Relaxed structures from a DFT study of interstitial H in amorphous In-Zn oxide (In:Zn = 1:2)

They can include metastable forms and reference structures, such as a clean host or a free molecule. Learned potentials proposed many of the starting structures, and made any amorphous part.

A periodic cell (HIn24O84Zn48, charge +1), relaxed in r2SCAN:
157
Lattice="12.459 0 0 0 12.459 0 0 0 12.459" pbc="T T T"
Zn 3.495 6.753 0.044
In 5.362 3.589 0.209
Zn 1.697 4.051 0.158
In 12.296 6.822 0.194
O 8.074 12.078 0.159
Zn 1.636 10.816 0.265
Zn 12.007 1.941 0.369
Zn 8.311 2.183 0.375
O 10.194 3.043 0.619
Zn 2.913 1.606 0.692
Zn 4.796 9.478 0.734
O 8.249 6.901 0.827
Zn 8.18 9.039 0.828
O 7.341 3.853 0.969
In 9.224 4.97 1.012
Zn 11.508 9.465 1.087
In 9.964 12.212 1.071
O 12.437 11.121 1.234
O 5.241 11.32 1.199
O 1.322 2.532 1.366
O 11.221 5.564 1.386
O 2.912 9.848 1.418
Zn 6.707 0.193 1.507
In 6.162 6.773 1.529
O 9.652 10.096 1.513
O 6.418 8.831 1.743
O 0.267 8.07 1.888
O 11.446 0.985 2.005
O 3.888 7.021 1.951
O 8.665 1.291 2.163
Zn 2.223 8.253 2.306
O 4.938 3.757 2.39
O 3.522 1.077 2.517
In 3.7 11.458 2.667
In 10.311 2.641 2.767
Zn 3.678 5.22 2.818
Zn 6.909 4.091 2.933
O 1.705 5.011 2.991
Zn 12.136 5.236 3.012
O 9.048 4.468 3.12
In 0.093 11.987 3.121
O 6.839 6.065 3.345
In 1.479 2.85 3.385
Zn 9.27 10.076 3.397
O 6.38 0.507 3.485
Zn 6.302 9.295 3.588
Zn 11.623 8.19 3.665
O 11.932 3.465 3.829
Zn 8.72 6.476 3.805
O 10.043 11.842 3.806
In 4.886 2.101 3.876
O 2.026 11.386 3.984
O 9.593 8.196 4.065
O 12.043 10.05 4.143
O 4.718 10.403 4.15
In 8.39 0.615 4.256
O 2.14 8.191 4.282
O 0.668 1.111 4.475
O 12.107 6.523 4.518
O 7.654 10.315 4.538
Zn 1.799 6.238 4.565
O 3.889 5.666 4.713
O 3.001 2.777 4.812
O 9.665 2.21 4.889
O 6.622 3.382 4.888
Zn 3.884 8.696 4.855
Zn 5.718 6.172 4.952
O 5.731 8.118 5.048
Zn 1.327 9.869 5.022
Zn 8.596 3.83 5.076
Zn 2.483 0.517 5.172
Zn 11 11.163 5.36
In 5.981 11.645 5.392
O 4.569 0.775 5.576
O 8.965 5.679 5.618
In 11.693 2.053 5.739
Zn 8.655 9.05 5.74
Zn 3.392 4.325 5.995
O 7.699 0.206 6.218
In 11.004 5.933 6.188
O 1.782 5.603 6.477
O 11.463 0.055 6.662
O 11.44 3.949 6.677
O 10.06 10.054 6.656
Zn 6.123 3.946 6.803
O 6.098 5.929 6.872
O 3.548 8.551 6.87
O 1.058 9.641 6.943
O 2.559 12.255 7.047
In 5.664 8.399 7.144
O 5.374 10.633 7.187
Zn 0.926 4.105 7.305
In 1.681 7.584 7.271
O 7.817 8.245 7.26
O 0.798 2.171 7.361
O 4.354 3.449 7.477
O 11.951 7.388 7.47
Zn 3.205 10.45 7.45
Zn 0.723 0.127 7.592
In 4.093 1.314 7.563
Zn 7.666 1.577 7.622
In 8.033 6.157 7.577
Zn 11.665 9.381 7.576
O 7.862 3.616 7.91
In 9.727 11.7 7.965
Zn 10.034 3.526 8.053
O 9.91 5.533 8.155
O 9.397 1.201 8.417
O 6.013 1.041 8.594
Zn 6.286 11.547 8.635
Zn 11.08 6.706 9.119
Zn 8.017 9.013 9.117
O 1.729 4.231 9.178
O 5.878 8.581 9.213
O 11.203 10.614 9.15
O 8.095 10.966 9.159
O 1.925 7.489 9.339
O 3.202 1.662 9.425
H 3.398 6.454 9.356
O 9.767 8.108 9.544
O 3.06 10.558 9.463
O 0.745 0.326 9.571
In 0.638 2.416 9.565
O 10.997 2.977 9.612
In 3.787 3.688 9.716
O 4.054 5.839 9.746
O 7.443 6.204 9.758
Zn 1.778 9.225 10.027
In 7.781 4.126 10.097
Zn 2.607 12.39 10.107
Zn 1.35 5.826 10.193
Zn 4.681 9.773 10.211
Zn 9.896 1.451 10.302
Zn 6.292 1.549 10.496
O 5.78 3.546 10.468
In 5.652 6.952 10.519
Zn 11.047 9.274 10.519
O 5.703 11.392 10.604
Zn 12.056 11.7 10.646
O 11.93 6.003 10.679
O 8.171 2.197 10.876
Zn 11.096 4.194 11.154
In 8.953 7.166 11.245
O 0.559 10.015 11.223
Zn 7.595 10.976 11.154
O 9.322 5.063 11.308
O 7.752 8.978 11.369
O 0.312 3.168 11.518
O 10.905 0.43 11.647
O 4.382 8.376 11.633
O 3.394 3.278 11.975
Zn 4.721 12.278 12.044
O 10.804 8.256 12.121
O 2.752 12.377 12.089
O 1.771 5.986 12.189
O 5.339 5.822 12.333
O 5.789 1.444 12.456

A periodic cell (HIn24O84Zn48, charge +1), relaxed in HSE06:
157
Lattice="12.459 0 0 0 12.459 0 0 0 12.459" pbc="T T T"
Zn 3.498 6.738 0.036
Zn 1.69 4.03 0.138
In 5.359 3.589 0.202
In 12.286 6.818 0.203
O 8.069 12.079 0.16
Zn 1.658 10.817 0.268
Zn 11.997 1.927 0.374
Zn 8.294 2.205 0.379
O 10.185 3.048 0.624
Zn 2.919 1.599 0.698
Zn 4.797 9.451 0.747
O 8.255 6.895 0.833
Zn 8.191 9.029 0.841
O 7.328 3.87 0.967
In 9.219 4.97 1.014
Zn 11.52 9.482 1.088
In 9.941 12.224 1.07
O 0.015 11.124 1.248
O 5.24 11.3 1.201
O 1.323 2.518 1.37
O 11.218 5.555 1.377
O 2.922 9.839 1.429
Zn 6.693 0.184 1.503
In 6.169 6.765 1.517
O 9.657 10.116 1.515
O 6.421 8.811 1.754
O 3.889 7.006 1.937
O 0.258 8.067 1.888
O 11.425 0.969 2.007
O 8.664 1.303 2.16
Zn 2.217 8.246 2.306
O 4.93 3.74 2.381
O 3.543 1.046 2.507
In 3.705 11.442 2.668
In 10.306 2.638 2.76
Zn 3.676 5.213 2.821
Zn 6.894 4.097 2.93
O 1.698 5.004 3.006
Zn 12.129 5.242 3.014
O 9.049 4.472 3.106
In 0.101 11.993 3.116
O 6.829 6.071 3.334
In 1.455 2.855 3.38
Zn 9.263 10.095 3.401
O 6.384 0.516 3.475
Zn 6.294 9.287 3.599
Zn 11.614 8.203 3.673
O 11.92 3.46 3.811
Zn 8.71 6.485 3.804
O 10.009 11.858 3.823
In 4.879 2.086 3.855
O 2.027 11.399 3.977
O 9.586 8.211 4.062
O 12.03 10.079 4.145
O 4.718 10.406 4.156
In 8.38 0.647 4.25
O 2.143 8.192 4.282
O 0.648 1.118 4.469
O 12.094 6.528 4.52
O 7.641 10.305 4.545
Zn 1.8 6.236 4.57
O 3.892 5.653 4.709
O 2.991 2.76 4.781
O 9.671 2.221 4.882
O 6.63 3.377 4.874
Zn 3.881 8.698 4.872
Zn 5.715 6.174 4.959
Zn 1.317 9.872 5.003
Zn 8.599 3.845 5.051
O 5.723 8.116 5.067
Zn 2.485 0.533 5.159
Zn 10.98 11.201 5.364
In 5.984 11.655 5.379
O 4.578 0.782 5.565
O 8.978 5.691 5.612
In 11.685 2.06 5.738
Zn 8.659 9.068 5.748
Zn 3.4 4.303 5.976
O 7.673 0.233 6.181
In 11.003 5.944 6.184
O 1.794 5.611 6.484
O 11.473 0.072 6.67
O 11.434 3.965 6.666
O 10.076 10.06 6.662
Zn 6.144 3.928 6.802
O 6.124 5.895 6.862
O 3.556 8.562 6.882
O 1.073 9.62 6.927
O 2.569 12.278 7.04
In 5.67 8.452 7.142
O 5.389 10.652 7.181
Zn 0.918 4.127 7.315
In 1.699 7.584 7.278
O 7.811 8.248 7.261
O 0.765 2.198 7.372
O 4.363 3.434 7.46
O 11.966 7.375 7.47
Zn 3.194 10.464 7.458
Zn 0.739 0.168 7.593
In 4.137 1.304 7.552
Zn 7.708 1.55 7.628
In 8.028 6.172 7.566
Zn 11.686 9.368 7.557
O 7.889 3.597 7.93
In 9.77 11.656 8.011
Zn 10.027 3.575 8.05
O 9.899 5.567 8.133
O 9.404 1.127 8.451
O 6.043 1.035 8.585
Zn 6.315 11.548 8.638
Zn 11.075 6.708 9.118
Zn 8.013 8.99 9.133
O 1.718 4.21 9.197
O 5.87 8.56 9.206
O 11.24 10.591 9.159
O 8.111 10.937 9.163
O 1.922 7.484 9.337
O 3.293 1.637 9.417
H 3.383 6.435 9.362
O 3.062 10.557 9.464
O 0.752 0.366 9.579
In 0.57 2.438 9.56
O 10.956 2.996 9.614
O 9.769 8.1 9.572
In 3.779 3.667 9.711
O 4.034 5.82 9.751
O 7.433 6.204 9.756
Zn 1.787 9.225 10.03
In 7.767 4.137 10.098
Zn 2.614 12.409 10.104
Zn 1.343 5.824 10.204
Zn 4.687 9.764 10.208
Zn 9.873 1.454 10.318
Zn 6.284 1.569 10.486
O 5.771 3.561 10.465
In 5.634 6.931 10.499
Zn 11.057 9.261 10.533
O 5.707 11.378 10.599
Zn 12.081 11.706 10.644
O 11.922 6.006 10.684
O 8.159 2.223 10.88
Zn 11.078 4.204 11.172
O 0.568 10.016 11.228
Zn 7.592 10.964 11.158
O 9.298 5.073 11.314
In 8.949 7.165 11.258
O 7.768 8.971 11.384
O 0.289 3.158 11.517
O 10.898 0.415 11.649
O 4.389 8.363 11.624
O 3.397 3.279 11.974
Zn 4.738 12.263 12.048
O 10.811 8.253 12.137
O 2.769 12.375 12.082
O 1.756 5.984 12.199
O 5.352 5.824 12.326
O 5.781 1.45 12.447

A periodic cell (In24O84Zn48), relaxed in r2SCAN:
156
Lattice="12.459 0 0 0 12.459 0 0 0 12.459" pbc="T T T"
O 5.809 1.427 0.007
Zn 3.532 6.678 0.001
Zn 1.691 4.028 0.143
In 12.317 6.799 0.132
In 5.372 3.577 0.213
O 8.092 12.101 0.172
Zn 1.647 10.832 0.298
Zn 11.984 1.952 0.386
Zn 8.307 2.141 0.385
Zn 2.919 1.6 0.72
O 10.172 3.004 0.656
Zn 4.807 9.451 0.736
O 8.275 6.884 0.805
Zn 8.22 9.016 0.821
O 7.361 3.829 0.968
In 9.25 4.943 0.985
Zn 11.543 9.455 1.039
In 9.982 12.2 1.093
O 5.257 11.299 1.212
O 11.242 5.545 1.345
O 12.443 11.122 1.268
O 1.313 2.52 1.383
O 2.925 9.841 1.429
Zn 6.714 0.179 1.529
In 6.184 6.769 1.498
O 9.681 10.084 1.513
O 6.453 8.824 1.741
O 3.91 7.006 1.931
O 0.279 8.053 1.856
O 11.446 0.98 2.027
O 8.66 1.267 2.2
Zn 2.238 8.211 2.268
O 4.954 3.743 2.407
O 3.533 1.061 2.538
In 3.713 11.442 2.679
In 10.304 2.632 2.786
Zn 3.697 5.225 2.824
Zn 6.922 4.094 2.924
O 1.725 4.999 3.016
Zn 12.159 5.223 2.968
O 9.055 4.474 3.12
In 0.101 11.984 3.142
O 6.844 6.069 3.333
In 1.483 2.848 3.397
Zn 9.289 10.058 3.397
O 6.38 0.49 3.505
Zn 11.644 8.18 3.628
Zn 6.315 9.278 3.588
O 11.933 3.465 3.827
Zn 8.728 6.465 3.792
O 10.054 11.825 3.819
In 4.895 2.099 3.89
O 2.041 11.387 3.999
O 9.603 8.182 4.063
O 12.057 10.031 4.144
O 4.73 10.383 4.16
In 8.398 0.594 4.272
O 2.154 8.179 4.255
O 0.672 1.108 4.484
O 12.106 6.506 4.474
O 7.666 10.303 4.537
Zn 1.791 6.237 4.573
O 3.912 5.661 4.723
O 3.005 2.767 4.829
O 9.665 2.203 4.906
O 6.629 3.388 4.895
Zn 3.893 8.661 4.852
Zn 5.745 6.155 4.961
Zn 1.347 9.851 5.01
Zn 8.598 3.828 5.081
O 5.745 8.104 5.054
Zn 2.493 0.525 5.182
Zn 11.02 11.141 5.366
In 5.984 11.633 5.4
O 4.587 0.776 5.594
O 8.954 5.68 5.623
In 11.696 2.047 5.748
Zn 8.663 9.036 5.741
Zn 3.389 4.331 6.008
O 7.704 0.19 6.229
In 11.001 5.937 6.152
O 1.784 5.611 6.477
O 11.466 0.039 6.663
O 11.439 3.958 6.66
O 10.067 10.039 6.653
Zn 6.142 3.945 6.815
O 6.119 5.928 6.896
O 3.551 8.544 6.873
O 1.08 9.666 6.93
O 2.575 12.264 7.057
In 5.667 8.395 7.151
O 5.38 10.619 7.194
O 0.787 2.159 7.339
Zn 0.907 4.117 7.322
In 1.689 7.586 7.302
O 7.818 8.254 7.271
O 11.931 7.4 7.379
O 4.37 3.459 7.479
Zn 3.203 10.448 7.454
Zn 0.73 0.12 7.588
In 4.101 1.329 7.575
Zn 7.678 1.559 7.639
In 8.058 6.173 7.605
Zn 11.689 9.374 7.563
O 7.884 3.597 7.913
Zn 10.042 3.556 8.046
In 9.727 11.672 7.965
O 9.937 5.548 8.166
O 9.397 1.161 8.433
O 6.017 1.024 8.602
Zn 6.274 11.53 8.654
Zn 11.189 6.716 9.097
O 11.216 10.598 9.148
O 1.673 4.205 9.155
O 5.861 8.512 9.225
Zn 8.004 8.996 9.151
O 8.09 10.951 9.155
O 1.546 7.677 9.342
O 3.213 1.679 9.436
O 9.775 8.059 9.514
O 3.107 10.592 9.473
O 0.758 0.314 9.57
In 0.643 2.404 9.556
O 10.997 2.96 9.586
In 3.766 3.714 9.743
O 7.393 6.173 9.768
O 3.728 5.783 10.017
Zn 1.726 9.379 10.01
In 7.794 4.107 10.107
Zn 2.626 12.416 10.129
Zn 1.663 5.924 10.166
Zn 4.695 9.723 10.247
Zn 9.903 1.451 10.306
In 5.464 6.784 10.379
Zn 6.29 1.546 10.501
O 5.792 3.527 10.465
Zn 11.025 9.253 10.497
O 12.063 5.98 10.617
O 5.717 11.358 10.621
Zn 12.042 11.715 10.655
O 8.176 2.18 10.88
Zn 11.18 4.255 11.049
In 8.927 7.142 11.209
Zn 7.626 11 11.161
O 9.364 5.048 11.278
O 0.533 10.085 11.283
O 7.858 9.029 11.357
O 0.303 3.13 11.519
O 4.416 8.339 11.649
O 10.894 0.43 11.66
O 3.4 3.222 12.024
O 10.819 8.236 12.095
Zn 4.74 12.26 12.056
O 2.774 12.373 12.107
O 5.387 5.777 12.337
O 1.776 5.955 12.267

A periodic cell (In24O84Zn48), relaxed in HSE06:
156
Lattice="12.459 0 0 0 12.459 0 0 0 12.459" pbc="T T T"
O 5.806 1.431 0.001
Zn 1.684 4.011 0.125
In 12.31 6.795 0.141
In 5.371 3.578 0.208
O 8.086 12.094 0.172
Zn 1.67 10.838 0.299
Zn 11.974 1.94 0.39
Zn 8.29 2.162 0.389
Zn 2.923 1.596 0.726
O 10.165 3.007 0.664
Zn 4.807 9.425 0.748
O 8.282 6.876 0.808
Zn 8.234 9.003 0.832
O 7.349 3.845 0.969
In 9.248 4.941 0.988
Zn 11.56 9.473 1.039
In 9.957 12.211 1.09
O 5.256 11.28 1.215
O 11.24 5.538 1.337
O 0.023 11.125 1.282
O 1.311 2.507 1.386
O 2.935 9.835 1.44
Zn 6.702 0.169 1.526
In 6.191 6.761 1.489
O 9.687 10.101 1.515
O 6.457 8.803 1.751
O 3.91 6.991 1.917
O 0.272 8.05 1.856
O 11.424 0.961 2.028
O 8.656 1.276 2.196
Zn 2.234 8.206 2.269
O 4.947 3.727 2.401
O 3.554 1.033 2.528
In 3.718 11.427 2.681
In 10.299 2.625 2.78
Zn 3.693 5.217 2.825
Zn 6.908 4.098 2.924
O 1.717 4.992 3.028
Zn 12.15 5.229 2.973
O 9.058 4.478 3.108
In 0.108 11.99 3.136
O 6.837 6.074 3.324
In 1.459 2.853 3.391
Zn 9.283 10.075 3.4
O 6.383 0.497 3.498
Zn 11.637 8.194 3.635
Zn 6.307 9.273 3.598
O 11.92 3.459 3.809
Zn 8.722 6.471 3.793
O 10.02 11.839 3.836
In 4.888 2.084 3.871
O 2.042 11.401 3.991
O 9.597 8.195 4.06
O 12.043 10.061 4.147
O 4.73 10.387 4.166
In 8.388 0.622 4.268
O 2.156 8.181 4.256
O 0.651 1.113 4.476
O 12.093 6.512 4.476
O 7.654 10.294 4.543
Zn 1.791 6.236 4.577
O 3.915 5.649 4.717
O 2.994 2.751 4.797
O 9.671 2.211 4.898
O 6.639 3.382 4.881
Zn 3.89 8.667 4.868
Zn 5.74 6.16 4.965
Zn 1.336 9.856 4.991
Zn 8.603 3.842 5.056
O 5.737 8.103 5.071
Zn 2.495 0.541 5.17
Zn 10.999 11.178 5.371
In 5.986 11.645 5.39
O 4.596 0.784 5.584
O 8.969 5.69 5.618
In 11.689 2.053 5.747
Zn 8.665 9.055 5.75
Zn 3.398 4.31 5.988
O 7.681 0.215 6.195
In 11 5.947 6.15
O 1.795 5.621 6.483
O 11.433 3.972 6.65
O 11.474 0.055 6.672
O 10.081 10.046 6.661
Zn 6.161 3.928 6.813
O 6.144 5.897 6.883
O 3.558 8.556 6.881
O 1.093 9.648 6.914
In 5.67 8.441 7.147
O 2.583 12.288 7.05
O 5.393 10.636 7.189
O 0.756 2.184 7.345
Zn 0.904 4.138 7.329
In 1.705 7.588 7.306
O 7.81 8.254 7.271
O 11.943 7.387 7.38
O 4.38 3.444 7.46
Zn 11.707 9.362 7.545
Zn 3.191 10.463 7.463
Zn 0.744 0.159 7.589
In 4.141 1.322 7.567
Zn 7.715 1.532 7.646
In 8.052 6.185 7.595
O 7.906 3.578 7.931
Zn 10.036 3.599 8.042
In 9.767 11.631 8.011
O 9.923 5.577 8.147
O 9.402 1.093 8.466
O 6.043 1.018 8.596
Zn 6.3 11.53 8.658
Zn 11.182 6.715 9.096
O 1.668 4.186 9.169
O 5.847 8.491 9.214
Zn 7.997 8.973 9.163
O 11.25 10.576 9.158
O 8.104 10.922 9.159
O 1.561 7.672 9.335
O 3.294 1.663 9.429
O 9.774 8.051 9.54
O 3.099 10.591 9.474
O 0.763 0.355 9.577
In 0.583 2.427 9.551
O 10.963 2.978 9.587
In 3.761 3.698 9.742
O 7.383 6.173 9.765
O 3.734 5.757 10.024
Zn 1.724 9.373 10.015
In 7.78 4.116 10.107
Zn 2.631 12.435 10.124
Zn 1.661 5.921 10.171
Zn 4.692 9.713 10.239
Zn 9.883 1.457 10.322
In 5.455 6.773 10.371
Zn 6.285 1.564 10.492
O 5.787 3.538 10.466
Zn 11.028 9.241 10.51
O 12.053 5.985 10.625
O 5.717 11.341 10.616
Zn 12.066 11.724 10.655
O 8.167 2.204 10.884
Zn 11.164 4.266 11.062
In 8.923 7.135 11.22
Zn 7.616 10.979 11.166
O 9.341 5.054 11.285
O 0.543 10.092 11.29
O 7.863 9.012 11.371
O 0.281 3.123 11.518
O 4.418 8.329 11.64
O 10.887 0.417 11.662
O 3.405 3.223 12.031
O 10.828 8.235 12.111
Zn 4.757 12.247 12.061
O 2.791 12.374 12.099
O 5.4 5.777 12.334
O 1.764 5.954 12.268
Zn 3.535 6.662 12.452

A periodic cell (HIn24O84Zn48, charge +1), relaxed in r2SCAN:
157
Lattice="12.459 0 0 0 12.459 0 0 0 12.459" pbc="T T T"
O 5.855 1.428 0.052
Zn 3.548 6.828 0.068
In 12.357 6.878 0.056
In 5.318 3.549 0.224
Zn 1.615 10.779 0.228
Zn 11.929 1.964 0.297
Zn 1.756 4.244 0.277
O 8.191 12.291 0.277
Zn 8.259 2.094 0.398
Zn 2.722 1.512 0.676
O 10.176 2.824 0.72
O 7.397 3.966 0.704
O 8.316 6.867 0.799
Zn 4.838 9.436 0.767
In 10.175 11.983 0.823
In 9.356 4.915 0.923
Zn 8.186 8.942 0.879
O 12.287 11.136 1.095
O 11.386 5.443 1.17
Zn 11.466 9.383 1.192
O 5.325 11.278 1.226
O 2.907 9.869 1.406
O 0.912 1.437 1.545
In 6.244 6.609 1.514
Zn 6.718 0.23 1.62
O 9.609 10.05 1.623
O 6.413 8.693 1.776
O 0.278 8.046 1.876
O 3.852 6.987 1.994
O 1.776 4.538 2.287
Zn 2.247 8.242 2.283
O 5.094 3.706 2.443
O 10.853 0.6 2.473
O 3.468 1.08 2.509
O 8.144 1.971 2.519
Zn 3.652 5.111 2.71
In 3.764 11.455 2.662
In 10.243 2.626 2.844
Zn 7.136 3.832 2.763
Zn 12.268 5.139 2.835
In 0.31 12.159 2.875
O 9.177 4.597 3.064
In 1.506 2.629 3.24
O 6.837 5.903 3.363
H 10.049 12.399 3.444
O 6.233 0.378 3.543
Zn 9.058 10.106 3.462
Zn 6.214 9.127 3.621
O 12.011 3.4 3.701
Zn 11.63 8.194 3.651
Zn 8.698 6.497 3.752
In 4.83 2.069 3.864
O 2.043 11.383 3.908
O 11.934 10.183 3.979
O 9.633 8.186 4.063
O 4.687 10.345 4.161
O 9.483 11.926 4.156
O 2.066 8.256 4.265
O 12.235 6.431 4.355
O 0.69 1.06 4.522
In 8.03 1.1 4.51
O 3.711 5.631 4.594
Zn 1.807 6.344 4.645
O 2.98 2.811 4.727
O 7.521 10.085 4.665
Zn 5.615 6.086 4.895
Zn 3.793 8.734 4.908
Zn 1.198 9.944 4.936
O 9.726 2.324 4.99
O 6.831 3.106 4.997
Zn 8.672 3.969 5.07
O 5.583 8.001 5.079
Zn 2.482 0.442 5.202
Zn 10.985 11.23 5.294
In 5.976 11.558 5.406
O 4.524 0.74 5.579
O 8.999 5.771 5.61
In 11.758 2.076 5.757
Zn 8.71 8.952 5.797
Zn 3.316 4.304 5.963
In 11.047 5.949 6.089
O 7.58 0.224 6.364
O 1.779 5.643 6.506
O 11.464 0.069 6.644
O 11.486 3.991 6.642
O 10.055 10.096 6.609
Zn 6.201 3.855 6.783
O 6.134 5.819 6.793
O 1.036 9.716 6.849
O 3.537 8.573 6.915
O 2.561 12.254 7.09
In 5.673 8.381 7.154
O 5.39 10.606 7.223
O 11.906 7.453 7.285
In 1.654 7.655 7.274
O 7.815 8.188 7.307
O 0.838 2.186 7.359
O 4.37 3.441 7.388
Zn 0.898 4.145 7.365
Zn 11.667 9.443 7.522
Zn 3.247 10.469 7.46
Zn 0.712 0.164 7.598
In 4.079 1.313 7.566
In 8.044 6.095 7.623
Zn 7.656 1.63 7.764
In 9.719 11.744 7.919
O 7.878 3.661 8.024
Zn 10.114 3.561 8.09
O 9.966 5.545 8.144
O 9.453 1.269 8.387
O 5.964 1.05 8.637
Zn 6.33 11.569 8.631
Zn 11.186 6.765 9.026
Zn 8.037 9.046 9.142
O 11.203 10.644 9.115
O 1.717 4.263 9.162
O 5.918 8.547 9.234
O 8.134 11.013 9.178
O 1.51 7.745 9.297
O 3.194 1.772 9.443
In 3.848 3.812 9.535
O 9.799 8.108 9.519
O 3.205 10.636 9.47
O 0.833 0.353 9.573
In 0.806 2.44 9.647
O 11.151 2.979 9.623
O 3.801 5.851 9.823
O 7.411 6.19 9.831
Zn 1.844 9.412 9.973
Zn 1.748 6.009 10.111
Zn 2.702 12.445 10.106
In 7.774 4.134 10.244
Zn 9.937 1.541 10.27
Zn 4.803 9.794 10.252
In 5.48 6.834 10.409
Zn 6.273 1.539 10.527
O 5.735 3.513 10.496
O 12.112 6.079 10.537
Zn 11.091 9.271 10.485
Zn 12.108 11.71 10.556
O 5.798 11.442 10.656
O 8.184 2.164 10.858
Zn 11.331 4.358 10.992
O 9.472 5.066 11.249
In 8.968 7.179 11.21
O 0.556 10.059 11.19
Zn 7.667 11.081 11.234
O 7.929 9.129 11.415
O 10.994 0.484 11.574
O 4.448 8.403 11.634
O 0.433 3.243 11.663
O 1.833 6.144 12.144
O 10.818 8.282 12.115
O 2.806 12.296 12.067
Zn 4.762 12.275 12.105
O 3.301 3.162 12.285
O 5.294 5.785 12.343

A periodic cell (HIn24O84Zn48, charge +1), relaxed in HSE06:
157
Lattice="12.459 0 0 0 12.459 0 0 0 12.459" pbc="T T T"
O 5.855 1.428 0.045
Zn 3.553 6.807 0.058
In 12.347 6.871 0.06
In 5.317 3.546 0.221
Zn 1.626 10.795 0.237
Zn 11.927 1.96 0.305
Zn 1.748 4.241 0.282
O 8.192 12.278 0.277
Zn 8.243 2.106 0.404
Zn 2.727 1.503 0.699
O 10.171 2.828 0.725
O 7.38 3.973 0.73
O 8.322 6.856 0.795
Zn 4.837 9.404 0.778
In 10.168 11.989 0.832
In 9.342 4.904 0.923
Zn 8.196 8.929 0.883
O 12.299 11.15 1.111
O 11.367 5.443 1.155
Zn 11.482 9.397 1.177
O 5.321 11.253 1.229
O 2.907 9.859 1.411
In 6.261 6.598 1.501
Zn 6.71 0.206 1.613
O 0.913 1.457 1.568
O 9.613 10.059 1.615
O 6.418 8.671 1.785
O 0.263 8.041 1.873
O 3.838 6.974 1.979
O 1.756 4.547 2.301
Zn 2.236 8.229 2.277
O 5.085 3.683 2.448
O 10.854 0.604 2.462
O 3.483 1.026 2.5
O 8.159 1.968 2.521
Zn 3.648 5.101 2.707
In 3.757 11.423 2.661
In 10.236 2.621 2.84
Zn 7.123 3.828 2.784
Zn 12.239 5.152 2.829
In 0.307 12.178 2.879
O 9.18 4.6 3.057
In 1.458 2.657 3.251
O 6.833 5.915 3.351
H 10.046 12.407 3.447
O 6.239 0.391 3.534
Zn 9.075 10.117 3.461
Zn 6.216 9.129 3.63
O 11.983 3.414 3.692
Zn 11.619 8.201 3.656
In 4.805 2.04 3.824
Zn 8.698 6.497 3.751
O 2.031 11.401 3.902
O 11.923 10.193 3.997
O 9.622 8.198 4.061
O 4.686 10.347 4.166
O 9.483 11.941 4.151
O 2.075 8.256 4.261
O 12.229 6.436 4.359
O 0.662 1.078 4.524
In 8.025 1.123 4.501
O 3.718 5.625 4.588
Zn 1.809 6.346 4.647
O 2.966 2.797 4.694
O 7.522 10.101 4.656
Zn 5.62 6.095 4.897
Zn 3.798 8.728 4.916
Zn 1.195 9.943 4.919
O 9.739 2.318 4.989
O 6.873 3.12 4.975
Zn 8.706 3.978 5.057
O 5.591 8.007 5.1
Zn 2.476 0.466 5.187
Zn 10.97 11.255 5.305
In 5.972 11.577 5.388
O 4.523 0.754 5.563
O 9.024 5.783 5.605
In 11.739 2.075 5.778
Zn 8.703 8.978 5.8
Zn 3.331 4.287 5.936
In 11.054 5.961 6.088
O 7.541 0.256 6.324
O 1.794 5.651 6.506
O 11.477 4.008 6.639
O 10.069 10.096 6.622
O 11.473 0.071 6.663
Zn 6.237 3.832 6.764
O 6.17 5.778 6.772
O 1.057 9.697 6.837
O 3.544 8.584 6.917
O 2.569 12.28 7.08
In 5.674 8.447 7.15
O 5.393 10.633 7.212
O 11.927 7.44 7.288
In 1.675 7.652 7.282
O 7.8 8.197 7.303
O 0.804 2.211 7.366
O 4.391 3.426 7.362
Zn 0.89 4.167 7.365
Zn 11.692 9.43 7.503
Zn 3.226 10.481 7.465
Zn 0.728 0.2 7.605
In 4.115 1.302 7.555
In 8.038 6.117 7.605
Zn 7.694 1.594 7.769
O 7.918 3.632 8.034
In 9.765 11.692 7.974
Zn 10.107 3.617 8.098
O 9.947 5.584 8.127
O 9.451 1.179 8.434
O 5.983 1.046 8.634
Zn 6.349 11.57 8.636
Zn 11.18 6.768 9.026
O 11.243 10.618 9.128
O 1.721 4.251 9.162
O 5.898 8.533 9.223
Zn 8.024 9.02 9.159
O 8.139 10.98 9.18
O 1.535 7.738 9.292
O 3.236 1.771 9.417
In 3.857 3.806 9.49
O 9.794 8.099 9.542
O 3.187 10.636 9.471
O 0.833 0.391 9.585
In 0.769 2.464 9.644
O 11.123 2.995 9.622
O 3.81 5.825 9.83
O 7.397 6.188 9.822
Zn 1.831 9.406 9.985
Zn 2.703 0.005 10.103
Zn 1.747 6.001 10.119
In 7.76 4.14 10.226
Zn 4.788 9.785 10.246
Zn 9.925 1.548 10.288
In 5.473 6.826 10.399
Zn 6.273 1.559 10.522
O 5.728 3.524 10.491
O 12.102 6.08 10.543
Zn 11.093 9.257 10.497
Zn 12.129 11.719 10.562
O 5.792 11.424 10.653
O 8.176 2.192 10.866
Zn 11.314 4.364 11.009
In 8.963 7.166 11.215
O 0.562 10.067 11.207
Zn 7.655 11.059 11.236
O 9.444 5.065 11.253
O 7.926 9.105 11.422
O 10.989 0.47 11.586
O 4.45 8.39 11.626
O 0.421 3.238 11.659
O 1.82 6.145 12.148
O 10.825 8.275 12.122
O 2.816 12.304 12.062
Zn 4.774 12.261 12.114
O 3.304 3.165 12.341
O 5.311 5.786 12.341
